Relaxed structures from a DFT study of the etch step *Al + *OH + HCl(g) + H2O(g) → *Al-Cl + H2O(g) + H2O(g) (HCl turning OH into H2O, with H2O as the proton's relay) on hydroxylated α-Al2O3(0001), with 15.3 bridging OH per nm²

They can include metastable forms and reference structures, such as a clean host or a free molecule. Learned potentials proposed many of the starting structures, and made any amorphous part.

A slab (Al49ClH24O85), relaxed in r2SCAN+rVV10 with the first 35 atoms held:
159
Lattice="12.5758 0 0 -6.2879 10.891 0 0 0 22.5" pbc="T T F"
Al 0.001 0 6
Al 8.085 1.556 6
Al 3.594 3.112 6
Al -0.897 4.668 6
Al 7.187 6.224 6
Al 2.696 7.78 6
Al -1.796 9.335 6
O 11.002 0.59 6.137
O 1.299 1.069 6.137
O 3.871 1.453 6.137
O 6.511 2.146 6.137
O 9.383 2.625 6.137
O -0.621 3.009 6.137
O 2.019 3.702 6.137
O 4.892 4.181 6.137
O 7.464 4.565 6.137
O -2.472 5.258 6.137
O 0.401 5.737 6.137
O 2.972 6.121 6.137
O 5.612 6.814 6.137
O -4.091 7.293 6.137
O -1.519 7.677 6.137
O 1.121 8.369 6.137
O 3.994 8.848 6.137
O 6.565 9.233 6.137
O -3.37 9.925 6.137
O -0.498 10.404 6.137
O 2.074 10.789 6.137
Al 5.391 1.038 7.002
Al 0.899 2.594 7.002
Al 8.984 4.149 7.002
Al 4.492 5.705 7.002
Al 0.001 7.261 7.002
Al -4.491 8.817 7.002
Al 3.594 10.373 7.002
Al 2.697 0.518 7.281
Al 10.779 2.075 7.28
Al 6.288 3.63 7.281
Al 1.798 5.187 7.282
Al -2.695 6.744 7.28
Al 5.391 8.298 7.28
Al 0.898 9.855 7.281
O 4.276 0.066 8.277
O 6.79 0.559 8.276
O 9.598 0.933 8.28
O -0.219 1.625 8.282
O 2.295 2.119 8.28
O 5.106 2.488 8.278
O 7.87 3.177 8.28
O 10.386 3.67 8.281
O 0.613 4.046 8.283
O 3.375 4.731 8.284
O 5.89 5.225 8.277
O 8.7 5.598 8.278
O -1.111 6.29 8.281
O 1.399 6.782 8.28
O 4.208 7.156 8.277
O 6.97 7.843 8.278
O -3.092 8.336 8.274
O -0.283 8.711 8.278
O 2.479 9.401 8.282
O 4.992 9.896 8.277
O -4.777 10.268 8.274
Al 0.002 0 9.144
Al 8.082 1.554 9.149
Al -0.897 4.672 9.148
Al 3.598 3.108 9.158
Al 7.186 6.221 9.151
Al 2.699 7.778 9.151
Al -1.797 9.335 9.15
Al 5.383 1.038 9.615
Al 0.9 2.592 9.604
Al 8.978 4.153 9.611
Al 4.49 5.7 9.612
Al -0.001 7.267 9.614
Al -4.49 8.813 9.609
Al 3.591 10.374 9.612
O 8.364 0.124 10.467
O 11.185 0.478 10.477
O 1.104 0.955 10.456
O 3.858 1.678 10.458
O 6.696 2.033 10.465
O 9.201 2.521 10.463
O -0.608 3.236 10.49
O 2.184 3.595 10.484
O 4.7 4.07 10.466
O 7.46 4.784 10.465
O -2.283 5.15 10.461
O 0.224 5.637 10.48
O 2.975 6.349 10.463
O 5.795 6.696 10.464
O 8.296 7.182 10.46
O -1.522 7.899 10.463
O 1.307 8.258 10.473
O 3.811 8.745 10.465
O 6.557 9.444 10.454
O -3.187 9.812 10.452
O -0.679 10.297 10.458
Al 2.693 0.508 11.401
Al 10.774 2.077 11.378
Al 6.282 3.623 11.398
Al 1.819 5.194 11.388
Al -2.702 6.748 11.392
Al 5.39 8.284 11.389
Al 0.899 9.856 11.395
Al 8.066 1.576 11.72
Al 3.564 3.115 11.737
Al -0.921 4.701 11.713
Al 7.162 6.238 11.723
Al 2.679 7.814 11.722
Al -1.818 9.361 11.717
Al 6.279 10.859 11.704
H 0.482 2.045 12.405
O 6.943 0.447 12.607
O 9.623 1.119 12.582
O -0.35 1.557 12.586
O 2.397 2.008 12.576
O 5.108 2.646 12.562
O 7.663 3.096 12.624
O -2.051 3.566 12.584
H 8.4 3.729 12.636
O 3.178 4.652 12.618
O 6.029 5.11 12.6
H 3.949 5.245 12.638
O 8.701 5.767 12.572
O -1.331 6.221 12.624
O 1.587 6.674 12.644
H -0.621 6.886 12.647
O 4.217 7.328 12.568
O 6.763 7.763 12.618
O -2.96 8.234 12.584
H 7.512 8.383 12.649
O -0.279 8.875 12.568
O 2.275 9.33 12.626
O 5.146 9.779 12.621
O -4.768 10.437 12.566
O -2.222 10.879 12.596
H 4.799 0.62 12.66
O 0.588 4.327 12.717
H 3.027 9.944 12.661
H 0.592 5.053 13.351
H 2.081 6.393 13.421
H 5.549 9.497 13.447
H 7.301 0.173 13.454
H 9.709 1.41 13.491
H 2.608 1.718 13.481
H 5.257 2.812 13.493
H -1.824 3.429 13.505
H 6.372 4.838 13.454
H 8.857 6.04 13.476
H 4.392 7.582 13.474
H -2.662 8.027 13.472
H -0.132 9.134 13.478
H -4.576 10.661 13.491
H -0.209 1.995 14.003
H 0.593 3.271 14.206
O 0.165 2.581 14.775
H 0.989 1.918 15.174
Cl 2.178 0.819 15.493

A slab (Al49ClH24O85), relaxed in r2SCAN+rVV10 with the first 35 atoms held:
159
Lattice="12.5758 0 0 -6.2879 10.891 0 0 0 22.5" pbc="T T F"
Al 0.001 0 6
Al 8.085 1.556 6
Al 3.594 3.112 6
Al -0.897 4.668 6
Al 7.187 6.224 6
Al 2.696 7.78 6
Al -1.796 9.335 6
O 11.002 0.59 6.137
O 1.299 1.069 6.137
O 3.871 1.453 6.137
O 6.511 2.146 6.137
O 9.383 2.625 6.137
O -0.621 3.009 6.137
O 2.019 3.702 6.137
O 4.892 4.181 6.137
O 7.464 4.565 6.137
O -2.472 5.258 6.137
O 0.401 5.737 6.137
O 2.972 6.121 6.137
O 5.612 6.814 6.137
O -4.091 7.293 6.137
O -1.519 7.677 6.137
O 1.121 8.369 6.137
O 3.994 8.848 6.137
O 6.565 9.233 6.137
O -3.37 9.925 6.137
O -0.498 10.404 6.137
O 2.074 10.789 6.137
Al 5.391 1.038 7.002
Al 0.899 2.594 7.002
Al 8.984 4.149 7.002
Al 4.492 5.705 7.002
Al 0.001 7.261 7.002
Al -4.491 8.817 7.002
Al 3.594 10.373 7.002
Al 2.698 0.518 7.28
Al 10.778 2.076 7.278
Al 6.288 3.631 7.281
Al 1.798 5.188 7.283
Al -2.694 6.744 7.28
Al 5.39 8.296 7.281
Al 0.899 9.854 7.282
O 4.276 0.065 8.281
O 6.788 0.557 8.276
O 9.6 0.934 8.282
O -0.215 1.622 8.28
O 2.296 2.113 8.282
O 5.105 2.486 8.28
O 7.866 3.177 8.276
O 10.384 3.671 8.279
O 0.614 4.043 8.282
O 3.376 4.731 8.282
O 5.889 5.225 8.276
O 8.698 5.599 8.277
O -1.113 6.29 8.279
O 1.4 6.782 8.28
O 4.207 7.157 8.277
O 6.972 7.844 8.275
O -3.091 8.338 8.276
O -0.283 8.711 8.279
O 2.48 9.402 8.282
O 4.99 9.899 8.278
O -4.772 10.27 8.275
Al 8.077 1.554 9.148
Al -0.897 4.673 9.15
Al -6.281 10.888 9.131
Al 3.597 3.109 9.157
Al 7.182 6.224 9.151
Al 2.699 7.779 9.156
Al -1.794 9.333 9.155
Al 5.383 1.035 9.618
Al 0.904 2.592 9.606
Al 8.974 4.164 9.603
Al 4.49 5.703 9.614
Al 0.001 7.264 9.616
Al -4.486 8.809 9.612
Al 3.593 10.372 9.616
O 9.182 2.525 10.444
O 6.55 9.441 10.433
O 8.367 0.125 10.466
O 11.2 0.498 10.481
O 1.103 0.962 10.479
O 3.861 1.673 10.472
O 6.693 2.028 10.469
O -0.617 3.221 10.473
O 2.199 3.587 10.473
O 4.703 4.069 10.465
O 7.459 4.784 10.461
O -2.282 5.144 10.464
O 0.218 5.628 10.467
O 2.975 6.345 10.467
O 5.793 6.697 10.462
O 8.303 7.179 10.458
O -1.519 7.897 10.467
O 1.308 8.257 10.47
O 3.811 8.745 10.469
O -3.182 9.812 10.46
O -0.678 10.297 10.467
Al 10.737 2.1 11.317
Al 2.703 0.503 11.412
Al 6.286 3.622 11.393
Al 1.809 5.188 11.392
Al -2.693 6.74 11.399
Al 5.387 8.284 11.415
Al 0.906 9.853 11.396
Al 8.07 1.572 11.728
Al 3.57 3.126 11.732
Al -0.904 4.697 11.725
Al 7.164 6.236 11.716
Al 2.677 7.801 11.732
Al -1.813 9.354 11.727
Al 6.294 10.83 11.675
O -4.759 10.437 12.535
O 6.956 0.445 12.618
O 9.65 1.134 12.554
O -0.274 1.578 12.647
O 2.41 2.009 12.608
H 0.557 2.13 12.624
O 5.108 2.645 12.57
O 7.665 3.095 12.62
O -2.033 3.542 12.559
H 8.393 3.739 12.635
O 0.629 4.21 12.58
O 3.174 4.651 12.626
O 6.029 5.105 12.592
O 8.703 5.762 12.576
O -1.322 6.203 12.634
O 1.55 6.665 12.612
O 4.211 7.334 12.588
O 6.758 7.747 12.604
O -2.951 8.226 12.595
O -0.272 8.88 12.571
O 2.278 9.324 12.626
O 5.155 9.797 12.605
O -2.211 10.88 12.622
H 4.827 0.606 12.653
H 3.93 5.263 12.659
H -0.581 6.831 12.669
H 7.496 8.372 12.687
H 3.047 9.919 12.659
H 1.947 6.401 13.446
H 7.327 0.162 13.458
H 9.781 1.319 13.489
H 2.716 1.696 13.465
H 5.28 2.872 13.483
H -1.919 3.358 13.491
H 0.786 4.513 13.475
H 6.368 4.862 13.456
H 8.829 6.063 13.476
H 4.401 7.619 13.484
H -2.644 8.004 13.476
H -0.11 9.117 13.483
H 5.51 9.627 13.502
H -4.743 10.43 13.504
H -0.619 1.578 13.6
O 11.22 1.516 14.978
H 11.706 0.645 15.227
Cl 6.568 10.062 15.382
H -1.124 2.123 15.687

A slab (Al49ClH24O85), relaxed in r2SCAN+rVV10 with the first 35 atoms held:
159
Lattice="12.5758 0 0 -6.2879 10.891 0 0 0 22.5" pbc="T T F"
Al 0.001 0 6
Al 8.085 1.556 6
Al 3.594 3.112 6
Al -0.897 4.668 6
Al 7.187 6.224 6
Al 2.696 7.78 6
Al -1.796 9.335 6
O 11.002 0.59 6.137
O 1.299 1.069 6.137
O 3.871 1.453 6.137
O 6.511 2.146 6.137
O 9.383 2.625 6.137
O -0.621 3.009 6.137
O 2.019 3.702 6.137
O 4.892 4.181 6.137
O 7.464 4.565 6.137
O -2.472 5.258 6.137
O 0.401 5.737 6.137
O 2.972 6.121 6.137
O 5.612 6.814 6.137
O -4.091 7.293 6.137
O -1.519 7.677 6.137
O 1.121 8.369 6.137
O 3.994 8.848 6.137
O 6.565 9.233 6.137
O -3.37 9.925 6.137
O -0.498 10.404 6.137
O 2.074 10.789 6.137
Al 5.391 1.038 7.002
Al 0.899 2.594 7.002
Al 8.984 4.149 7.002
Al 4.492 5.705 7.002
Al 0.001 7.261 7.002
Al -4.491 8.817 7.002
Al 3.594 10.373 7.002
Al 2.694 0.52 7.278
Al 10.779 2.075 7.281
Al 6.29 3.632 7.283
Al 1.797 5.188 7.28
Al -2.695 6.74 7.281
Al 5.39 8.298 7.282
Al 0.902 9.853 7.28
O 4.276 0.066 8.28
O 6.787 0.558 8.282
O 9.596 0.931 8.28
O -0.218 1.622 8.275
O 2.3 2.115 8.279
O 5.105 2.487 8.282
O 7.867 3.175 8.282
O 10.381 3.669 8.276
O 0.614 4.044 8.277
O 3.378 4.734 8.279
O 5.891 5.226 8.28
O 8.699 5.601 8.277
O -1.113 6.288 8.275
O 1.401 6.782 8.276
O 4.209 7.156 8.279
O 6.972 7.846 8.282
O -3.094 8.344 8.278
O -0.281 8.714 8.275
O 2.48 9.4 8.281
O 4.992 9.893 8.276
O -4.772 10.269 8.282
Al 3.594 3.116 9.15
Al -1.79 9.333 9.131
Al 6.281 10.889 9.148
Al 8.088 1.554 9.157
Al -0.902 4.668 9.151
Al 7.19 6.223 9.156
Al 2.698 7.777 9.155
Al 5.395 1.036 9.605
Al 0.889 2.608 9.603
Al 8.981 4.147 9.614
Al 4.492 5.708 9.616
Al 0.005 7.253 9.611
Al -4.492 8.816 9.616
Al 3.586 10.37 9.618
O 1.098 0.97 10.444
O -1.534 7.885 10.433
O 8.353 0.118 10.472
O 11.185 0.472 10.47
O 3.875 1.666 10.473
O 6.69 2.031 10.473
O 9.194 2.513 10.465
O -0.625 3.228 10.461
O 2.209 3.588 10.465
O 4.71 4.072 10.467
O 7.466 4.79 10.467
O -2.291 5.141 10.462
O 0.218 5.623 10.458
O 2.973 6.341 10.466
O 5.8 6.701 10.47
O 8.303 7.19 10.469
O 1.31 8.255 10.46
O 3.813 8.741 10.468
O 6.57 9.46 10.466
O -3.173 9.833 10.481
O -0.693 10.297 10.479
Al 2.653 0.545 11.317
Al 10.777 2.066 11.394
Al 6.3 3.633 11.392
Al 1.798 5.184 11.399
Al -2.698 6.728 11.415
Al 5.398 8.297 11.397
Al 0.907 9.838 11.412
Al 12.562 0.016 11.728
Al 8.061 1.571 11.732
Al 3.587 3.141 11.726
Al -0.92 4.68 11.716
Al 7.168 6.245 11.731
Al 2.679 7.798 11.727
Al -1.791 9.274 11.674
O -0.268 8.88 12.534
O 4.219 0.023 12.647
O 6.9 0.453 12.608
H 5.053 0.572 12.624
O 9.599 1.089 12.57
O -0.42 1.54 12.62
O 2.458 1.986 12.559
H 0.307 2.183 12.635
O 5.12 2.655 12.58
O 7.665 3.096 12.626
O 10.52 3.55 12.592
O 0.618 4.206 12.576
O 3.169 4.647 12.634
O 6.042 5.109 12.612
O 8.702 5.779 12.587
O -1.326 6.191 12.603
O 1.54 6.67 12.595
O 4.22 7.324 12.571
O 6.77 7.769 12.626
O -2.929 8.242 12.606
O 2.28 9.324 12.622
O 5.16 9.781 12.619
O -4.721 10.469 12.553
H 8.421 3.707 12.658
H 3.911 5.275 12.669
H -0.589 6.816 12.687
H 7.538 8.363 12.659
H 3.03 9.941 12.653
H 6.438 4.845 13.446
H 7.208 0.141 13.464
H 9.77 1.316 13.483
H 2.572 1.799 13.49
H 5.277 2.957 13.475
H -1.717 3.308 13.456
H 0.745 4.506 13.476
H 8.892 6.063 13.483
H 1.851 6.447 13.475
H 4.382 7.561 13.484
H -2.575 8.073 13.502
H -0.252 8.876 13.504
H 5.531 9.498 13.458
H -4.59 10.653 13.489
H 3.874 0.025 13.598
O -3.163 10.854 14.975
H -2.676 9.985 15.224
Cl -1.514 8.517 15.383
H 3.349 0.566 15.69

A slab (Al49ClH24O85), relaxed in r2SCAN+rVV10 with the first 35 atoms held:
159
Lattice="12.5758 0 0 -6.2879 10.891 0 0 0 22.5" pbc="T T F"
Al 0.001 0 6
Al 8.085 1.556 6
Al 3.594 3.112 6
Al -0.897 4.668 6
Al 7.187 6.224 6
Al 2.696 7.78 6
Al -1.796 9.335 6
O 11.002 0.59 6.137
O 1.299 1.069 6.137
O 3.871 1.453 6.137
O 6.511 2.146 6.137
O 9.383 2.625 6.137
O -0.621 3.009 6.137
O 2.019 3.702 6.137
O 4.892 4.181 6.137
O 7.464 4.565 6.137
O -2.472 5.258 6.137
O 0.401 5.737 6.137
O 2.972 6.121 6.137
O 5.612 6.814 6.137
O -4.091 7.293 6.137
O -1.519 7.677 6.137
O 1.121 8.369 6.137
O 3.994 8.848 6.137
O 6.565 9.233 6.137
O -3.37 9.925 6.137
O -0.498 10.404 6.137
O 2.074 10.789 6.137
Al 5.391 1.038 7.002
Al 0.899 2.594 7.002
Al 8.984 4.149 7.002
Al 4.492 5.705 7.002
Al 0.001 7.261 7.002
Al -4.491 8.817 7.002
Al 3.594 10.373 7.002
Al 2.697 0.519 7.28
Al 10.779 2.075 7.28
Al 6.288 3.631 7.281
Al 1.798 5.187 7.281
Al -2.694 6.743 7.281
Al 5.39 8.297 7.281
Al 0.899 9.854 7.281
O 4.276 0.065 8.28
O 6.789 0.559 8.278
O 9.599 0.934 8.28
O -0.216 1.622 8.28
O 2.297 2.115 8.28
O 5.106 2.488 8.279
O 7.869 3.177 8.28
O 10.383 3.67 8.279
O 0.614 4.043 8.281
O 3.376 4.732 8.281
O 5.89 5.226 8.277
O 8.699 5.6 8.278
O -1.114 6.288 8.28
O 1.399 6.782 8.278
O 4.207 7.156 8.277
O 6.97 7.845 8.278
O -3.092 8.339 8.277
O -0.284 8.712 8.278
O 2.479 9.402 8.28
O 4.991 9.897 8.278
O -4.773 10.269 8.277
Al 8.085 1.554 9.149
Al -0.898 4.668 9.15
Al -6.285 10.889 9.141
Al 3.596 3.11 9.153
Al 7.186 6.223 9.151
Al 2.697 7.779 9.153
Al -1.795 9.334 9.152
Al 5.386 1.037 9.613
Al 0.899 2.593 9.609
Al 8.978 4.153 9.61
Al 4.488 5.705 9.612
Al -0.002 7.262 9.612
Al -4.492 8.815 9.611
Al 3.591 10.373 9.613
O 8.363 0.124 10.464
O 11.188 0.488 10.473
O 1.111 0.963 10.47
O 3.867 1.676 10.465
O 6.694 2.034 10.467
O 9.195 2.523 10.465
O -0.619 3.225 10.474
O 2.201 3.588 10.471
O 4.704 4.074 10.465
O 7.461 4.788 10.463
O -2.287 5.144 10.467
O 0.215 5.629 10.466
O 2.971 6.343 10.465
O 5.794 6.701 10.464
O 8.3 7.186 10.462
O -1.521 7.898 10.464
O 1.305 8.256 10.466
O 3.805 8.741 10.46
O 6.559 9.454 10.452
O -3.185 9.813 10.466
O -0.683 10.299 10.466
Al 2.701 0.514 11.395
Al 10.767 2.077 11.379
Al 6.288 3.63 11.39
Al 1.803 5.186 11.388
Al -2.696 6.742 11.39
Al 5.385 8.293 11.395
Al 0.902 9.852 11.389
Al 8.058 1.575 11.72
Al 3.572 3.131 11.726
Al -0.916 4.693 11.718
Al 7.162 6.247 11.721
Al 2.674 7.8 11.726
Al -1.816 9.354 11.724
Al 6.279 10.885 11.698
O 6.94 0.444 12.611
O 9.608 1.115 12.578
O -0.382 1.545 12.647
O 2.439 2 12.608
H 0.373 2.167 12.594
O 5.113 2.653 12.568
O 7.661 3.097 12.627
O -2.044 3.556 12.6
H 8.403 3.724 12.646
O 0.619 4.208 12.577
O 3.17 4.652 12.628
O 6.032 5.113 12.599
O 8.702 5.768 12.57
O -1.321 6.207 12.629
O 1.548 6.663 12.61
O 4.209 7.339 12.583
O 6.758 7.766 12.614
O -2.944 8.223 12.607
O -0.276 8.876 12.566
O 2.267 9.322 12.622
O 5.132 9.796 12.577
O -4.765 10.433 12.559
O -2.217 10.876 12.627
H 4.824 0.6 12.653
H 3.922 5.268 12.657
H -0.573 6.828 12.653
H 7.501 8.391 12.656
H 3.028 9.925 12.663
H 7.33 0.154 13.439
H 2.802 1.709 13.448
H 6.393 4.856 13.45
H 1.949 6.401 13.442
H -2.567 7.952 13.446
H 9.701 1.404 13.486
H 5.285 2.897 13.477
H -1.69 3.32 13.458
H 0.787 4.515 13.468
H 8.851 6.046 13.474
H 4.372 7.612 13.489
H -0.099 9.118 13.475
H 5.371 9.507 13.464
H -4.622 10.618 13.488
H -0.23 1.065 14.136
O 0.017 0.677 15.042
H 5.498 10.385 15.457
H -0.04 1.382 15.692
Cl 4.799 9.245 15.79

A slab (Al49ClH20O83), relaxed in r2SCAN+rVV10 with the first 35 atoms held:
153
Lattice="12.5758 0 0 -6.2879 10.891 0 0 0 22.5" pbc="T T F"
Al 0.001 0 6
Al 8.085 1.556 6
Al 3.594 3.112 6
Al -0.897 4.668 6
Al 7.187 6.224 6
Al 2.696 7.78 6
Al -1.796 9.335 6
O 11.002 0.59 6.137
O 1.299 1.069 6.137
O 3.871 1.453 6.137
O 6.511 2.146 6.137
O 9.383 2.625 6.137
O -0.621 3.009 6.137
O 2.019 3.702 6.137
O 4.892 4.181 6.137
O 7.464 4.565 6.137
O -2.472 5.258 6.137
O 0.401 5.737 6.137
O 2.972 6.121 6.137
O 5.612 6.814 6.137
O -4.091 7.293 6.137
O -1.519 7.677 6.137
O 1.121 8.369 6.137
O 3.994 8.848 6.137
O 6.565 9.233 6.137
O -3.37 9.925 6.137
O -0.498 10.404 6.137
O 2.074 10.789 6.137
Al 5.391 1.038 7.002
Al 0.899 2.594 7.002
Al 8.984 4.149 7.002
Al 4.492 5.705 7.002
Al 0.001 7.261 7.002
Al -4.491 8.817 7.002
Al 3.594 10.373 7.002
Al 2.678 0.511 7.29
Al 10.796 2.064 7.283
Al 6.283 3.634 7.276
Al 1.8 5.186 7.273
Al -2.697 6.745 7.277
Al 5.395 8.315 7.294
Al 0.897 9.851 7.275
O 9.567 0.941 8.248
O 2.323 2.139 8.246
O 4.28 0.061 8.292
O 6.782 0.552 8.283
O -0.217 1.629 8.289
O 5.109 2.489 8.279
O 7.869 3.179 8.295
O 10.378 3.667 8.299
O 0.625 4.06 8.265
O 3.383 4.741 8.28
O 5.89 5.218 8.283
O 8.699 5.59 8.286
O -1.116 6.292 8.284
O 1.399 6.785 8.284
O 4.204 7.156 8.287
O 6.977 7.816 8.251
O -3.084 8.326 8.278
O -0.284 8.713 8.288
O 2.461 9.406 8.293
O 4.977 9.898 8.288
O -4.77 10.259 8.284
Al 8.082 1.543 9.095
Al 3.601 3.12 9.144
Al -0.878 4.677 9.137
Al 7.181 6.227 9.14
Al 2.695 7.782 9.158
Al -1.804 9.323 9.153
Al 6.29 10.885 9.359
Al 5.354 1.026 9.606
Al 0.94 2.578 9.565
Al 8.977 4.158 9.609
Al 4.487 5.717 9.608
Al 0.005 7.266 9.619
Al -4.507 8.822 9.596
Al 3.591 10.364 9.59
O 11.077 0.484 10.429
O 1.149 1.02 10.403
O 6.651 2.064 10.44
O -0.574 3.266 10.421
O 6.58 9.387 10.408
O 8.36 0.144 10.51
O 3.857 1.673 10.465
O 9.203 2.48 10.502
O 2.207 3.599 10.455
O 4.691 4.087 10.479
O 7.456 4.783 10.482
O -2.296 5.134 10.482
O 0.202 5.637 10.481
O 2.97 6.326 10.48
O 5.794 6.7 10.472
O 8.314 7.176 10.457
O -1.509 7.902 10.481
O 1.311 8.248 10.485
O 3.796 8.747 10.477
O -3.183 9.8 10.477
O -0.66 10.314 10.498
Al 10.939 2.057 11.164
Al 2.573 0.499 11.346
Al 5.431 8.405 11.344
Al 6.247 3.669 11.38
Al 1.782 5.163 11.386
Al -2.693 6.749 11.387
Al 0.931 9.83 11.419
Al 7.943 1.636 11.603
Al 3.533 3.071 11.712
Al -0.959 4.661 11.726
Al 7.171 6.281 11.699
Al 2.71 7.749 11.73
Al -1.803 9.379 11.721
O 10.481 3.395 12.517
O -0.469 1.564 12.627
O 2.39 1.97 12.599
H 0.255 2.227 12.641
O 5.111 2.657 12.562
O 7.676 3.096 12.614
H 8.427 3.715 12.616
O 0.579 4.173 12.566
O 5.997 5.167 12.629
O 8.687 5.777 12.582
O -1.346 6.172 12.649
O 1.564 6.633 12.619
O 4.262 7.462 12.629
O 6.766 7.801 12.597
O -2.919 8.235 12.634
H 7.525 8.401 12.601
O -0.265 8.923 12.596
O 2.293 9.28 12.636
H 3.099 9.816 12.649
O -2.258 10.878 12.628
O 7.113 0.473 12.67
H 4.727 0.66 12.656
O 3.129 4.576 12.656
H 3.943 5.089 12.685
H -0.565 6.75 12.681
O -4.721 10.395 12.701
O 5.01 9.81 12.794
H 4.723 6.65 12.862
Al -0.004 0.017 13.278
H 2.716 1.668 13.45
H -1.753 3.103 13.366
H -2.499 7.926 13.441
H -4.06 10.149 13.358
H 7.456 0.237 13.533
H 5.258 2.868 13.484
H 0.758 4.391 13.481
H 6.386 4.899 13.468
H 8.831 6.069 13.482
H 1.93 6.381 13.47
H 4.82 9.126 13.457
H -0.109 9.157 13.511
Cl 0.125 0.117 15.418
